Relaxed structures from a DFT study of an O vacancy holding one H in amorphous In-Ga-Zn oxide (In:Ga:Zn = 1:3:6)

They can include metastable forms and reference structures, such as a clean host or a free molecule. Learned potentials proposed many of the starting structures, and made any amorphous part.

A periodic cell (Ga21HIn7O83Zn42, charge +1), relaxed in r2SCAN:
154
Lattice="12.3624 0 0 0 12.3624 0 0 0 12.3624" pbc="T T T"
Zn 10.459 8.328 0.075
O 4.176 10.683 0.135
Zn 11.286 3.077 0.274
Ga 6.619 3.897 0.499
In 2.919 8.082 0.486
Zn 10.71 12.209 0.706
O 8.635 8.428 0.779
Ga 5.585 9.607 0.785
Ga 1.215 0.888 0.92
O 7.375 2.245 0.872
O 7.432 5.505 0.947
Zn 8.425 10.392 1.014
O 0.133 11.736 1.041
Zn 6.125 0.705 1.102
O 6.646 11.11 1.112
O 2.471 3.568 1.158
Zn 3.515 5.224 1.19
Zn 9.905 5.468 1.282
O 9.909 3.546 1.517
O 12.03 5.48 1.451
O 2.86 0.622 1.641
O 0.131 2.161 1.738
O 5.169 4.256 1.714
O 11.602 8.686 1.674
O 2.064 9.78 1.732
Ga 3.297 11.198 1.695
Ga 0.401 7.148 1.794
O 4.576 8.453 1.802
O 9.319 0.372 1.92
Ga 8.835 2.198 2.033
O 2.357 6.577 2.04
Ga 0.286 10.172 1.973
Zn 3.817 2.421 2.192
Zn 0.889 4.17 2.17
Zn 8.504 7.898 2.629
Ga 6.232 5.527 2.654
O 5.444 1.341 2.882
O 9.681 6.323 3.114
O 6.835 7.162 3.237
O 8.705 9.866 3.236
O 4.316 10.972 3.214
O 7.346 4.237 3.41
Ga 12.339 2.027 3.62
Zn 4.278 9.051 3.642
O 0.413 7.27 3.711
O 12.201 10.429 3.787
O 8.402 1.895 3.856
In 8.97 12.205 3.891
Zn 6.539 2.569 4.042
O 0.306 3.791 3.994
Zn 2.341 6.676 3.966
O 3.526 2.954 4.107
O 1.222 0.771 4.19
Ga 8.672 5.186 4.224
Ga 5.122 12.321 4.151
O 5.077 5.657 4.343
Zn 10.398 9.59 4.274
O 10.909 1.331 4.519
Zn 11.146 6.577 4.462
Zn 0.806 8.99 4.586
Zn 7.281 9.872 4.615
O 6.902 11.845 4.638
H 9.834 4.228 4.812
O 2.74 8.47 4.761
Ga 2.671 1.546 5.045
O 5.672 8.835 5.009
Ga 3.961 4.412 5.126
Ga 6.239 6.974 5.112
Zn 12.002 12.045 5.073
Zn 9.577 2.545 5.311
O 10.075 11.225 5.32
O 2.474 5.446 5.388
O 7.94 6.217 5.538
O 10.463 8.128 5.512
O 4.073 0.491 5.583
O 6.584 2.297 5.966
In 0.83 4.327 5.971
O 11.669 5.745 6.228
Zn 7.095 0.477 6.412
O 1.792 2.508 6.362
Zn 8.709 7.709 6.494
O 7.856 9.435 6.503
Ga 2.599 8.615 6.614
O 0.746 9.07 6.621
O 4.404 4.16 6.983
O 5.936 7.117 7.027
O 0.01 12.105 7.013
Zn 9.33 10.626 7.071
O 9.718 3.003 7.168
In 5.734 9.41 7.166
Zn 10.227 5.001 7.295
O 3.633 9.934 7.275
Ga 6.008 3.232 7.423
O 8.73 0.135 7.521
In 11.441 7.781 7.453
O 6.003 11.578 7.476
Zn 4.349 6.115 7.574
Zn 1.094 1.208 7.694
O 2.805 7.193 7.726
Zn 4.432 0.348 7.91
Zn 10.494 0.876 7.944
Ga 0.215 10.493 7.853
O 9.626 6.798 7.962
O 7.301 4.357 8.132
O 10.853 9.801 8.106
O 1.156 4.386 8.184
Zn 2.858 3.278 8.257
O 2.808 1.347 8.538
Zn 1.453 6.209 8.561
O 5.561 1.991 8.703
Zn 6.894 6.2 8.654
O 11.971 1.904 8.79
Ga 8.767 3.415 8.769
Zn 7.351 11.645 8.849
O 5.439 9.081 9.232
O 10.178 4.521 9.307
O 0 7.137 9.262
O 1.232 10.194 9.314
Zn 12.011 3.76 9.37
O 5.021 5.98 9.411
In 3.353 9.995 9.393
O 8.447 10.128 9.422
O 10.627 12.117 9.678
O 4.105 11.84 9.783
Zn 9.68 6.365 9.98
Ga 10.19 10.321 10.032
O 8.191 2.326 10.087
Zn 7.199 8.903 10.122
O 7.815 6.986 10.181
O 3.197 3.608 10.254
Ga 6.267 1.991 10.429
Zn 12.117 0.904 10.47
Zn 3.237 1.134 10.485
Zn 4.729 7.62 10.516
Zn 0.692 8.595 10.498
O 6.986 0.111 10.572
Ga 4.52 4.789 10.716
O 2.946 8.499 10.78
In 9.028 0.6 10.93
O 11.218 9.158 10.923
O 6.048 3.807 11.125
O 0.078 4.014 11.301
Zn 5.284 11.759 11.302
O 1.449 1.294 11.461
Zn 1.881 3.34 11.64
Zn 12.194 5.891 11.736
O 4.987 1.345 11.759
O 10.757 1.416 11.829
O 6.138 8.483 11.788
O 4.051 6.113 11.939
O 10.279 6.378 11.872
O 9.498 11.138 11.943
Zn 7.507 7.06 12.165
O 0.919 7.443 12.265

A periodic cell (Ga21HIn7O83Zn42, charge +1), relaxed in HSE06:
154
Lattice="12.3624 0 0 0 12.3624 0 0 0 12.3624" pbc="T T T"
Zn 10.47 8.325 0.075
O 4.175 10.695 0.129
Zn 11.282 3.061 0.272
Ga 6.613 3.902 0.505
In 2.909 8.093 0.485
Zn 10.697 12.22 0.711
O 8.643 8.426 0.78
Ga 5.57 9.611 0.772
Ga 1.21 0.883 0.926
O 7.373 2.26 0.892
O 7.421 5.505 0.95
Zn 8.407 10.381 0.986
Zn 6.128 0.713 1.101
O 6.637 11.108 1.089
O 0.12 11.744 1.056
O 2.472 3.578 1.164
Zn 3.513 5.234 1.189
Zn 9.92 5.468 1.296
O 9.91 3.546 1.513
O 12.04 5.492 1.46
O 2.853 0.618 1.64
O 0.137 2.163 1.74
O 5.168 4.27 1.719
O 11.621 8.692 1.664
O 2.06 9.794 1.718
Ga 3.3 11.199 1.687
Ga 0.411 7.158 1.793
O 4.557 8.473 1.791
O 9.32 0.389 1.938
Ga 8.833 2.211 2.044
O 2.354 6.594 2.035
Ga 0.288 10.18 1.977
Zn 3.807 2.424 2.204
Zn 0.887 4.171 2.175
Zn 8.49 7.902 2.63
Ga 6.236 5.522 2.66
O 5.444 1.341 2.883
O 9.678 6.327 3.122
O 6.822 7.157 3.236
O 8.697 9.857 3.249
O 4.322 10.978 3.2
O 7.351 4.239 3.418
Ga 12.347 2.028 3.62
Zn 4.282 9.064 3.644
O 0.412 7.283 3.707
O 12.203 10.426 3.788
O 8.411 1.9 3.865
In 8.953 12.21 3.885
Zn 6.546 2.566 4.048
O 0.312 3.786 3.998
Zn 2.33 6.69 3.967
O 3.537 2.949 4.122
Ga 5.117 12.324 4.142
O 1.229 0.779 4.186
Ga 8.664 5.2 4.225
Zn 10.394 9.602 4.276
O 5.087 5.647 4.359
O 10.924 1.344 4.522
Zn 11.153 6.582 4.468
Zn 0.809 8.994 4.593
Zn 7.278 9.88 4.63
O 6.9 11.852 4.629
H 9.834 4.259 4.839
O 2.741 8.474 4.764
Ga 2.672 1.546 5.046
O 5.672 8.832 5.017
Ga 3.961 4.411 5.132
Ga 6.235 6.975 5.114
Zn 12.005 12.053 5.069
Zn 9.597 2.549 5.313
O 10.064 11.246 5.3
O 2.466 5.428 5.359
O 7.938 6.235 5.53
O 10.476 8.137 5.516
O 4.064 0.479 5.566
O 6.564 2.288 5.971
In 0.837 4.325 5.965
O 11.677 5.732 6.225
Zn 7.082 0.468 6.414
O 1.786 2.506 6.356
Zn 8.717 7.714 6.491
O 7.854 9.436 6.511
Ga 2.6 8.601 6.614
O 0.752 9.062 6.624
O 4.404 4.16 6.986
O 5.944 7.12 7.029
O 0.031 12.089 7.006
Zn 9.336 10.633 7.053
O 9.718 2.991 7.178
In 5.735 9.401 7.171
Zn 10.231 5.004 7.292
O 3.638 9.902 7.289
Ga 6.002 3.226 7.423
O 8.725 0.129 7.516
In 11.434 7.79 7.45
O 5.997 11.565 7.477
Zn 4.365 6.117 7.583
Zn 1.09 1.211 7.685
O 2.8 7.162 7.692
Ga 0.226 10.485 7.847
Zn 4.434 0.343 7.926
Zn 10.486 0.882 7.952
O 9.636 6.802 7.957
O 7.301 4.343 8.128
O 10.86 9.808 8.096
O 1.147 4.379 8.174
Zn 2.852 3.276 8.267
O 2.805 1.346 8.539
Zn 1.446 6.202 8.546
O 5.564 1.991 8.708
Zn 6.891 6.183 8.662
O 11.973 1.893 8.797
Ga 8.767 3.412 8.77
Zn 7.358 11.636 8.841
O 0.007 7.155 9.231
O 5.443 9.076 9.229
O 10.176 4.519 9.297
O 1.243 10.187 9.306
Zn 12.011 3.751 9.372
O 5.026 5.975 9.419
In 3.356 9.982 9.394
O 8.447 10.123 9.431
O 10.612 12.115 9.677
O 4.092 11.824 9.782
Zn 9.68 6.356 9.981
Ga 10.187 10.32 10.015
O 8.199 2.32 10.086
Zn 7.2 8.887 10.114
O 7.819 6.976 10.182
O 3.192 3.621 10.259
Ga 6.274 1.988 10.428
Zn 12.111 0.9 10.475
Zn 3.226 1.113 10.481
Zn 4.735 7.617 10.53
Zn 0.677 8.6 10.49
O 6.998 0.114 10.56
Ga 4.521 4.785 10.719
O 2.966 8.508 10.792
In 9.028 0.593 10.922
O 11.206 9.166 10.915
O 6.042 3.798 11.136
O 0.079 4.01 11.305
Zn 5.29 11.76 11.286
O 1.449 1.288 11.471
Zn 1.882 3.334 11.647
O 5.001 1.334 11.752
O 10.746 1.41 11.822
Zn 12.195 5.883 11.759
O 6.144 8.485 11.793
O 4.047 6.106 11.935
O 10.285 6.376 11.876
O 9.492 11.153 11.948
Zn 7.514 7.06 12.169
O 0.924 7.445 12.258

A periodic cell (Ga21HIn7O83Zn42, net moment 1 μB), relaxed in r2SCAN:
154
Lattice="12.3624 0 0 0 12.3624 0 0 0 12.3624" pbc="T T T"
Zn 10.456 8.339 0.059
Zn 11.242 3.096 0.167
O 4.283 10.814 0.151
Ga 6.522 3.872 0.426
In 2.928 8.118 0.461
Ga 5.622 9.63 0.729
Ga 1.224 0.911 0.836
Zn 10.651 12.269 0.808
O 7.314 2.273 0.921
O 7.282 5.477 0.942
O 8.681 8.348 0.855
O 2.399 3.618 1.109
O 0.091 11.812 1.127
Zn 3.436 5.25 1.192
Zn 8.528 10.303 1.154
O 6.74 11.001 1.283
O 9.905 3.635 1.411
Zn 9.959 5.559 1.367
Zn 6.569 0.519 1.462
O 2.894 0.731 1.529
O 12.02 5.55 1.454
O 0.13 2.182 1.622
O 5.075 4.166 1.634
O 11.655 8.744 1.608
O 2.106 9.893 1.659
Ga 3.339 11.315 1.662
Ga 0.419 7.205 1.775
O 4.558 8.543 1.755
O 9.117 0.469 1.913
Ga 8.835 2.345 2.013
O 2.327 6.649 2.021
Ga 0.331 10.213 1.983
Zn 3.883 2.459 2.138
Zn 0.814 4.177 2.135
Ga 6.11 5.519 2.578
Zn 8.453 7.901 2.717
O 5.557 1.356 2.935
O 6.715 7.183 3.124
O 9.558 6.303 3.237
O 8.805 9.859 3.208
O 4.253 11.123 3.237
Ga 0.119 1.93 3.476
O 7.203 4.353 3.515
Zn 4.181 9.198 3.564
O 0.366 7.313 3.686
O 12.268 10.39 3.807
O 8.609 2.149 3.884
O 0.172 3.708 3.921
In 9.105 0.028 3.951
Zn 2.277 6.618 3.97
O 1.376 0.746 4.095
Zn 6.627 2.61 4.072
O 3.574 2.958 4.067
O 4.793 5.76 4.089
Ga 5.186 0.001 4.206
O 11.026 1.13 4.236
Zn 10.451 9.623 4.282
Ga 8.368 5.412 4.445
Zn 11.099 6.64 4.471
Zn 7.421 9.997 4.584
O 7.018 11.973 4.622
O 2.769 8.418 4.705
Zn 0.866 8.961 4.668
O 5.724 9.149 4.784
Ga 5.864 7.21 4.875
Ga 2.741 1.568 5.032
Zn 10.057 2.712 5.046
Zn 12.142 11.999 5.041
Ga 3.858 4.472 5.077
O 10.103 11.254 5.335
H 9.357 4.571 5.352
O 2.29 5.349 5.379
O 10.309 8.166 5.505
O 4.147 0.544 5.635
O 7.443 6.497 5.623
O 6.667 2.32 5.958
In 0.567 4.189 5.976
O 11.747 5.944 6.215
O 1.815 2.498 6.32
Zn 7.135 0.52 6.449
O 4.852 7.48 6.456
O 7.804 9.5 6.515
O 10.941 3.277 6.564
Zn 8.588 7.734 6.567
Ga 2.89 8.317 6.584
O 0.831 8.879 6.641
O 4.465 4.214 6.911
O 0.373 11.939 6.867
In 5.647 9.529 7.016
Zn 9.35 10.64 7.046
Zn 10.257 5.015 7.231
O 3.532 9.917 7.227
Ga 6.046 3.258 7.369
In 11.428 7.769 7.376
O 5.989 11.626 7.447
O 8.719 0.127 7.548
Zn 1.095 1.179 7.631
Zn 4.363 6.095 7.667
Ga 0.385 10.369 7.754
Zn 4.416 0.397 7.872
O 9.608 6.787 7.926
O 2.732 7.118 7.969
O 10.926 9.831 8.043
Zn 10.307 1.067 8.106
O 1.072 4.335 8.143
Zn 2.796 3.326 8.161
O 7.452 4.199 8.179
O 2.809 1.414 8.503
O 5.595 2.012 8.627
Zn 1.279 6.153 8.563
O 11.987 1.781 8.794
Ga 8.862 3.174 8.925
Zn 7.287 11.543 8.862
O 5.53 9.035 9.082
O 10.183 4.454 9.226
Zn 12.001 3.67 9.306
O 12.168 7.051 9.326
In 3.343 9.975 9.324
O 1.216 10.114 9.345
O 5.125 6.006 9.431
O 8.466 10.083 9.393
Zn 7.008 5.49 9.51
O 4.075 11.824 9.717
O 10.526 12.111 9.716
Zn 9.876 6.394 9.926
Ga 10.239 10.285 9.87
Zn 7.257 8.752 9.982
O 3.067 3.802 10.162
O 7.947 6.899 10.318
Zn 3.194 1.156 10.395
Ga 6.223 2.035 10.367
O 8.12 2.408 10.43
O 6.929 0.1 10.542
Zn 12.058 0.822 10.486
Zn 4.803 7.701 10.474
Zn 0.622 8.559 10.471
Ga 4.39 4.881 10.728
O 3.083 8.562 10.801
O 11.172 9.175 10.899
In 8.943 0.525 11.026
O 6.039 3.983 11.003
O 0.044 4.019 11.247
Zn 5.197 11.951 11.305
O 1.415 1.285 11.384
O 4.827 1.541 11.514
Zn 1.849 3.346 11.592
Zn 12.211 5.899 11.707
O 6.207 8.514 11.742
O 10.713 1.394 11.841
O 10.312 6.382 11.884
O 4.046 6.179 11.98
O 9.477 11.143 12.087
O 0.943 7.463 12.197
Zn 7.534 7.075 12.254

A periodic cell (Ga21HIn7O83Zn42, net moment 1 μB), relaxed in HSE06:
154
Lattice="12.3624 0 0 0 12.3624 0 0 0 12.3624" pbc="T T T"
Zn 10.465 8.344 0.054
Zn 11.231 3.087 0.158
O 4.292 10.832 0.152
Ga 6.504 3.871 0.429
In 2.922 8.129 0.456
Ga 5.613 9.636 0.72
Ga 1.219 0.907 0.843
Zn 10.63 12.295 0.836
O 7.308 2.29 0.939
O 7.254 5.474 0.939
O 8.689 8.332 0.851
O 2.387 3.627 1.117
O 0.073 11.826 1.15
Zn 3.423 5.256 1.187
Zn 8.514 10.28 1.171
O 6.734 10.99 1.291
O 9.906 3.641 1.407
Zn 9.981 5.563 1.368
Zn 6.623 0.51 1.508
O 2.886 0.73 1.534
O 12.032 5.562 1.454
O 0.131 2.182 1.628
O 5.064 4.171 1.637
O 11.676 8.75 1.595
O 2.103 9.913 1.639
O 4.541 8.562 1.742
Ga 3.348 11.321 1.659
Ga 0.43 7.214 1.77
O 9.088 0.498 1.948
Ga 8.823 2.378 2.027
O 2.327 6.667 2.015
Ga 0.335 10.222 1.979
Zn 3.878 2.462 2.148
Zn 0.798 4.173 2.142
Ga 6.107 5.509 2.582
Zn 8.442 7.884 2.712
O 5.572 1.355 2.947
O 6.701 7.172 3.12
O 9.564 6.3 3.238
O 8.793 9.818 3.212
O 4.255 11.133 3.235
Ga 0.127 1.927 3.477
O 7.21 4.353 3.513
Zn 4.192 9.21 3.564
O 0.368 7.321 3.677
O 12.274 10.383 3.803
O 8.63 2.183 3.899
O 0.155 3.699 3.93
In 9.104 0.079 3.976
Zn 2.274 6.63 3.968
O 1.382 0.754 4.098
Zn 6.636 2.613 4.088
O 3.583 2.951 4.08
O 4.806 5.747 4.105
Ga 5.186 0.005 4.206
O 11.036 1.137 4.241
Zn 10.446 9.632 4.265
Ga 8.371 5.413 4.434
Zn 11.109 6.649 4.476
Zn 7.419 10.01 4.588
O 7.025 11.986 4.619
O 2.779 8.418 4.707
Zn 0.875 8.959 4.67
O 5.729 9.143 4.787
Ga 5.873 7.205 4.875
Ga 2.743 1.569 5.04
Zn 10.107 2.746 5.035
Zn 12.154 11.996 5.029
Ga 3.858 4.468 5.081
O 2.282 5.33 5.348
O 10.092 11.264 5.306
H 9.377 4.594 5.351
O 10.328 8.179 5.505
O 4.144 0.538 5.629
O 7.459 6.501 5.608
O 6.658 2.315 5.968
In 0.57 4.191 5.978
O 11.765 5.955 6.219
O 1.81 2.499 6.316
Zn 7.123 0.515 6.459
O 4.871 7.482 6.456
O 7.803 9.494 6.516
O 10.964 3.301 6.572
Zn 8.602 7.734 6.553
Ga 2.905 8.314 6.578
O 0.836 8.88 6.639
O 4.468 4.215 6.91
O 0.38 11.931 6.857
In 5.653 9.517 7.02
Zn 9.353 10.639 7.016
Zn 10.273 5.032 7.236
O 3.544 9.9 7.236
Ga 6.041 3.254 7.373
In 11.435 7.777 7.367
O 5.987 11.608 7.445
O 8.718 0.112 7.539
Zn 1.086 1.181 7.625
Zn 4.377 6.099 7.665
Ga 0.399 10.365 7.743
Zn 4.414 0.385 7.874
O 9.624 6.804 7.923
O 2.734 7.101 7.937
O 10.934 9.84 8.025
Zn 10.304 1.043 8.121
O 1.068 4.332 8.141
Zn 2.787 3.319 8.171
O 7.44 4.189 8.191
O 2.803 1.409 8.496
Zn 1.277 6.153 8.54
O 5.598 2.003 8.623
O 11.983 1.763 8.805
Ga 8.849 3.179 8.943
Zn 7.299 11.531 8.853
O 5.536 9.021 9.075
O 10.172 4.452 9.224
Zn 11.992 3.658 9.296
O 12.183 7.074 9.296
In 3.342 9.965 9.32
O 1.224 10.11 9.332
O 5.111 5.998 9.438
O 8.466 10.07 9.405
Zn 6.982 5.468 9.536
O 4.057 11.809 9.706
O 10.506 12.101 9.731
Ga 10.242 10.272 9.828
Zn 9.862 6.39 9.923
Zn 7.256 8.737 9.982
O 3.058 3.797 10.174
O 7.938 6.88 10.32
Zn 3.183 1.145 10.385
Ga 6.224 2.021 10.359
O 8.117 2.386 10.432
O 6.935 0.089 10.532
Zn 12.045 0.816 10.5
Zn 4.805 7.697 10.48
Zn 0.604 8.565 10.462
Ga 4.379 4.874 10.73
O 3.105 8.581 10.812
O 11.161 9.193 10.891
In 8.936 0.501 11.032
O 6.028 3.978 11.008
O 0.036 4.018 11.245
Zn 5.191 11.952 11.28
O 1.41 1.278 11.396
O 4.823 1.535 11.487
Zn 1.836 3.339 11.601
Zn 12.215 5.897 11.716
O 6.206 8.515 11.745
O 10.695 1.388 11.841
O 10.323 6.388 11.878
O 4.03 6.172 11.972
O 9.46 11.166 12.139
O 0.951 7.468 12.188
Zn 7.531 7.074 12.256

A periodic cell (Ga21HIn7O83Zn42, charge -1), relaxed in r2SCAN:
154
Lattice="12.3624 0 0 0 12.3624 0 0 0 12.3624" pbc="T T T"
Zn 10.473 8.291 0.049
Zn 11.238 3.109 0.165
O 4.335 10.827 0.204
Ga 6.553 3.826 0.447
In 2.921 8.128 0.491
Ga 5.646 9.608 0.782
Ga 1.197 0.938 0.892
O 7.388 2.244 0.915
O 8.734 8.248 0.904
Zn 10.595 12.318 0.871
O 2.445 3.616 1.046
O 7.356 5.406 0.988
Zn 3.506 5.237 1.226
Zn 8.581 10.204 1.224
O 0.047 11.85 1.169
O 9.919 3.641 1.421
Zn 9.961 5.558 1.407
O 12.02 5.559 1.411
O 6.794 10.92 1.388
O 2.887 0.739 1.546
Zn 6.771 0.448 1.589
O 11.665 8.746 1.619
O 2.095 9.93 1.646
O 0.102 2.218 1.663
O 5.134 4.138 1.674
Ga 3.358 11.329 1.691
Ga 0.416 7.2 1.782
O 4.517 8.565 1.785
O 2.334 6.617 2.02
Ga 0.319 10.235 1.983
O 9.106 0.502 2.062
Zn 3.931 2.431 2.129
Ga 8.852 2.399 2.109
Zn 0.883 4.21 2.06
Ga 6.211 5.491 2.638
Zn 8.482 7.779 2.802
O 5.61 1.335 2.943
O 6.655 7.23 3.055
O 8.82 9.72 3.235
O 9.581 6.203 3.32
O 4.261 11.15 3.271
Ga 0.054 2.066 3.554
Zn 4.194 9.226 3.599
O 7.249 4.377 3.664
O 0.382 7.311 3.695
O 12.284 10.421 3.818
O 0.384 3.829 3.872
O 8.615 2.253 3.972
Zn 2.316 6.648 3.958
In 9.147 0.221 4.145
O 1.314 0.814 4.103
Zn 6.629 2.617 4.107
O 3.595 2.956 4.057
O 4.814 5.749 4.084
Ga 5.215 0.021 4.257
Zn 10.465 9.655 4.268
O 11.019 1.321 4.46
Zn 11.107 6.654 4.492
Zn 7.432 10.023 4.554
Ga 8.554 5.197 4.724
O 2.765 8.444 4.715
Zn 0.853 8.97 4.679
O 7.047 11.985 4.681
Ga 5.902 7.207 4.849
O 5.739 9.156 4.788
Ga 2.732 1.575 5.018
Zn 12.151 12.066 5.039
Ga 3.877 4.474 5.063
O 2.358 5.428 5.41
O 10.135 11.274 5.354
Zn 9.92 2.973 5.468
O 10.372 8.214 5.537
O 4.09 0.506 5.638
O 7.489 6.51 5.574
O 6.504 2.192 5.96
In 0.669 4.277 5.952
H 11.451 3.298 6.21
O 1.872 2.525 6.335
O 11.745 5.959 6.263
O 4.869 7.471 6.44
Zn 8.603 7.749 6.514
O 7.786 9.48 6.5
Zn 7.198 0.491 6.579
Ga 2.892 8.319 6.591
O 0.846 8.904 6.655
O 4.424 4.215 6.906
O 0.27 11.978 6.92
Zn 10.011 5.187 6.953
In 5.654 9.508 7.019
Zn 9.374 10.511 7.023
O 9.335 2.262 7.187
O 3.542 9.908 7.245
Ga 5.971 3.224 7.334
In 11.467 7.769 7.425
O 5.94 11.591 7.502
Zn 1.068 1.225 7.632
Zn 4.378 6.099 7.663
O 8.635 12.171 7.698
Ga 0.396 10.387 7.775
Zn 4.386 0.371 7.885
Zn 10.342 0.784 8.005
O 9.598 6.908 7.958
O 2.748 7.132 7.985
O 1.092 4.342 8.148
O 7.313 4.262 8.1
O 10.947 9.812 8.087
Zn 2.81 3.303 8.157
O 2.777 1.382 8.524
O 5.536 2.007 8.623
Ga 8.784 3.224 8.627
Zn 1.319 6.144 8.605
O 11.934 1.795 8.769
O 10.145 4.47 8.911
Zn 7.24 11.401 8.941
O 5.537 9.001 9.108
Zn 11.937 3.695 9.222
In 3.383 9.966 9.344
O 1.251 10.119 9.347
O 5.083 5.979 9.448
O 12.22 7.056 9.372
Zn 6.954 5.421 9.557
O 8.464 9.991 9.555
O 10.561 12.075 9.745
O 4.072 11.82 9.777
Zn 9.827 6.326 9.882
Ga 10.248 10.247 9.896
Zn 7.245 8.652 10.034
O 8.184 2.327 10.117
O 3.07 3.781 10.156
Ga 6.259 2.008 10.318
Zn 3.187 1.165 10.414
O 7.914 6.806 10.364
Zn 12.045 0.875 10.486
Zn 4.793 7.66 10.521
Zn 0.66 8.581 10.494
O 6.925 0.102 10.585
Ga 4.401 4.83 10.749
O 3.088 8.562 10.831
In 8.954 0.513 10.987
O 6.096 3.96 11.008
O 11.233 9.229 10.972
O 0 4.02 11.187
O 1.392 1.296 11.423
Zn 5.191 12.004 11.372
O 4.835 1.59 11.486
Zn 1.811 3.346 11.557
Zn 12.213 5.915 11.661
O 10.309 6.343 11.822
O 6.203 8.46 11.805
O 10.681 1.405 11.851
O 4.087 6.144 11.993
O 0.956 7.463 12.212
O 9.435 11.181 12.177
Zn 7.543 7.027 12.309

A periodic cell (Ga21HIn7O83Zn42, charge -1), relaxed in HSE06:
154
Lattice="12.3624 0 0 0 12.3624 0 0 0 12.3624" pbc="T T T"
Zn 10.483 8.297 0.048
Zn 11.227 3.097 0.162
O 4.343 10.844 0.201
Ga 6.541 3.832 0.452
In 2.912 8.144 0.487
Ga 5.638 9.616 0.77
Ga 1.192 0.935 0.901
O 7.381 2.263 0.934
O 8.742 8.244 0.904
Zn 10.582 12.334 0.884
O 7.331 5.412 0.983
O 2.435 3.627 1.055
Zn 3.495 5.246 1.217
Zn 8.561 10.192 1.23
O 0.036 11.858 1.185
O 9.918 3.644 1.42
Zn 9.982 5.557 1.418
O 12.033 5.569 1.417
O 6.783 10.917 1.387
Zn 6.803 0.446 1.62
O 2.878 0.738 1.552
O 11.69 8.752 1.607
O 2.094 9.948 1.627
O 0.101 2.215 1.672
O 5.125 4.147 1.676
Ga 3.365 11.334 1.683
Ga 0.429 7.209 1.78
O 4.504 8.582 1.769
O 2.334 6.639 2.014
Ga 0.326 10.244 1.983
O 9.089 0.524 2.079
Zn 3.924 2.438 2.141
Ga 8.838 2.424 2.121
Zn 0.871 4.203 2.071
Ga 6.21 5.484 2.641
Zn 8.468 7.771 2.797
O 5.616 1.335 2.951
O 6.643 7.221 3.057
O 8.81 9.702 3.241
O 9.586 6.206 3.322
O 4.262 11.154 3.264
Ga 0.053 2.065 3.56
O 7.262 4.371 3.648
Zn 4.205 9.233 3.595
O 0.383 7.321 3.689
O 12.29 10.414 3.814
O 0.372 3.823 3.882
O 8.62 2.259 3.981
Zn 2.307 6.655 3.958
In 9.148 0.241 4.148
O 1.314 0.825 4.107
Zn 6.633 2.617 4.118
O 3.599 2.952 4.07
O 4.831 5.734 4.103
Ga 5.211 0.022 4.248
Zn 10.46 9.659 4.256
O 11.02 1.324 4.464
Zn 11.117 6.654 4.496
Zn 7.425 10.03 4.56
Ga 8.557 5.199 4.708
O 2.775 8.44 4.718
Zn 0.863 8.971 4.681
O 7.048 11.991 4.67
O 5.74 9.146 4.794
Ga 5.909 7.199 4.853
Ga 2.732 1.577 5.023
Zn 12.157 12.064 5.034
Ga 3.878 4.471 5.07
O 10.128 11.282 5.326
O 2.351 5.41 5.388
Zn 9.924 2.967 5.479
O 10.385 8.22 5.532
O 4.088 0.502 5.625
O 7.501 6.508 5.563
O 6.503 2.198 5.968
In 0.671 4.273 5.953
O 1.867 2.525 6.334
H 11.461 3.307 6.25
O 11.757 5.962 6.267
O 4.887 7.47 6.444
Zn 8.614 7.745 6.503
O 7.786 9.471 6.501
Zn 7.171 0.481 6.572
Ga 2.906 8.311 6.586
O 0.85 8.897 6.653
O 4.428 4.215 6.907
O 0.315 11.958 6.901
Zn 10.035 5.192 6.974
In 5.659 9.496 7.023
Zn 9.373 10.52 6.995
O 9.346 2.283 7.212
Ga 5.971 3.225 7.34
O 3.551 9.888 7.255
In 11.466 7.779 7.41
O 5.936 11.572 7.497
Zn 1.064 1.221 7.628
Zn 4.392 6.1 7.666
O 8.635 12.175 7.672
Ga 0.414 10.377 7.764
Zn 4.386 0.361 7.891
Zn 10.323 0.798 8.027
O 9.611 6.919 7.953
O 2.749 7.111 7.955
O 1.087 4.339 8.147
O 7.305 4.256 8.118
O 10.955 9.825 8.067
Zn 2.799 3.298 8.166
O 2.774 1.38 8.52
O 5.545 1.999 8.619
Ga 8.777 3.231 8.645
Zn 1.309 6.146 8.58
O 11.937 1.782 8.779
O 10.139 4.471 8.929
Zn 7.255 11.401 8.925
O 5.543 8.989 9.101
Zn 11.935 3.686 9.222
O 12.225 7.08 9.335
In 3.382 9.952 9.343
O 1.258 10.108 9.338
O 5.078 5.973 9.456
O 8.466 9.989 9.55
Zn 6.94 5.411 9.581
O 4.054 11.804 9.764
O 10.537 12.075 9.75
Zn 9.826 6.329 9.882
Ga 10.248 10.244 9.856
Zn 7.248 8.648 10.028
O 8.183 2.316 10.125
O 3.066 3.774 10.168
Ga 6.262 1.998 10.313
Zn 3.181 1.157 10.407
O 7.916 6.801 10.362
Zn 12.036 0.871 10.496
Zn 4.801 7.655 10.533
Zn 0.63 8.584 10.485
O 6.935 0.095 10.57
Ga 4.394 4.823 10.75
O 3.117 8.577 10.844
In 8.948 0.498 10.996
O 6.084 3.953 11.017
O 11.212 9.243 10.959
O 12.359 4.016 11.193
Zn 5.189 11.998 11.34
O 1.389 1.29 11.435
O 4.838 1.578 11.463
Zn 1.805 3.34 11.567
Zn 12.215 5.907 11.685
O 10.668 1.4 11.848
O 10.321 6.352 11.824
O 6.211 8.467 11.805
O 4.074 6.138 11.983
O 0.963 7.468 12.2
O 9.416 11.203 12.21
Zn 7.55 7.031 12.308
